Relaxed structures: GaAs/AlP on Al0.5Ga0.5P(001)

Each layer is strained to the substrate's lattice, and an alloy is one quasirandom cell.

A superlattice of the two layers (Al6As6Ga6P6), relaxed in r2SCAN:
24
Lattice="3.853 0 0 0 3.853 0 0 0 33.8966" pbc="T T T"
Ga 0 0 0.723
As 1.927 0 2.182
Ga 1.927 1.927 3.636
As 0 1.927 5.093
Ga 0 0 6.55
As 1.927 0 8.007
Ga 1.927 1.927 9.464
As 0 1.927 10.921
Ga 0 0 12.378
As 1.927 0 13.834
Ga 1.927 1.927 15.291
As 0 1.927 16.75
Al 0 0 18.211
P 1.927 0 19.58
Al 1.927 1.927 20.95
P 0 1.927 22.318
Al 0 0 23.686
P 1.927 0 25.054
Al 1.927 1.927 26.423
P 0 1.927 27.791
Al 0 0 29.16
P 1.927 0 30.528
Al 1.927 1.927 31.894
P 0 1.927 33.257
